Relaxed crystal structures

Nb16V15TeO80 (Cm), relaxed in PBEsol:
{"group": "Cm", "cell": {"a": 13.919, "b": 22.327, "c": 13.725, "beta": 120.12}, "sites": [["Nb", "2a", 0, 0, 0], ["Nb", "2a", 0.1541, 0, 0.5006], ["Nb", "2a", 0.4982, 0, 0.9988], ["Nb", "2a", 0.6521, 0, 0.5022], ["Nb", "4b", 0.0558, 0.1248, 0.6178], ["Nb", "4b", 0.0604, 0.3724, 0.6212], ["Nb", "4b", 0.1559, 0.2487, 0.5], ["Nb", "4b", 0.2142, 0.1252, 0.1194], ["Nb", "4b", 0.2136, 0.3755, 0.1187], ["Nb", "4b", 0.4992, 0.2496, 0.0017], ["V", "2a", 0.4179, 0, 0.2128], ["V", "2a", 0.9179, 0, 0.2129], ["V", "2a", 0.9452, 0, 0.7114], ["V", "4b", 0.2622, 0.3749, 0.4064], ["V", "4b", 0.2678, 0.124, 0.4083], ["V", "4b", 0.295, 0.1249, 0.9046], ["V", "4b", 0.2968, 0.3749, 0.9069], ["V", "4b", 0.4165, 0.2501, 0.2143], ["V", "4b", 0.4483, 0.2531, 0.7138], ["Te", "2a", 0.4485, 0, 0.7011], ["O", "2a", 0.0226, 0, 0.3535], ["O", "2a", 0.2963, 0, 0.651], ["O", "2a", 0.4818, 0, 0.1329], ["O", "2a", 0.4962, 0, 0.855], ["O", "2a", 0.5177, 0, 0.3551], ["O", "2a", 0.8021, 0, 0.6359], ["O", "2a", 0.9809, 0, 0.1334], ["O", "2a", 0.9897, 0, 0.854], ["O", "4b", 0.0074, 0.3034, 0.6825], ["O", "4b", 0.0182, 0.249, 0.3547], ["O", "4b", 0.0994, 0.4397, 0.5649], ["O", "4b", 0.102, 0.063, 0.555], ["O", "4b", 0.1033, 0.1884, 0.5608], ["O", "4b", 0.1065, 0.3129, 0.0609], ["O", "4b", 0.1063, 0.4377, 0.0595], ["O", "4b", 0.1068, 0.0626, 0.0588], ["O", "4b", 0.1073, 0.1878, 0.062], ["O", "4b", 0.1105, 0.3126, 0.5577], ["O", "4b", 0.1922, 0.1245, 0.7637], ["O", "4b", 0.1993, 0.3734, 0.7646], ["O", "4b", 0.2103, 0.4352, 0.4406], ["O", "4b", 0.2121, 0.1848, 0.4344], ["O", "4b", 0.2163, 0.3105, 0.4333], ["O", "4b", 0.2216, 0.3771, 0.2649], ["O", "4b", 0.2234, 0.1219, 0.2656], ["O", "4b", 0.2281, 0.0608, 0.4474], ["O", "4b", 0.2308, 0.3756, 0.9843], ["O", "4b", 0.2331, 0.1254, 0.9856], ["O", "4b", 0.3063, 0.2475, 0.6343], ["O", "4b", 0.3383, 0.1877, 0.187], ["O", "4b", 0.3376, 0.3123, 0.1843], ["O", "4b", 0.3393, 0.0619, 0.1831], ["O", "4b", 0.3395, 0.4379, 0.1848], ["O", "4b", 0.3741, 0.0628, 0.9332], ["O", "4b", 0.3738, 0.187, 0.9334], ["O", "4b", 0.3747, 0.4372, 0.9353], ["O", "4b", 0.3762, 0.3129, 0.939], ["O", "4b", 0.404, 0.3758, 0.4827], ["O", "4b", 0.4088, 0.1291, 0.4831], ["O", "4b", 0.48, 0.2489, 0.1349], ["O", "4b", 0.49, 0.0819, 0.696], ["O", "4b", 0.4904, 0.2506, 0.8561], ["O", "4b", 0.4905, 0.3181, 0.6851], ["O", "4b", 0.4949, 0.4387, 0.6809]]}
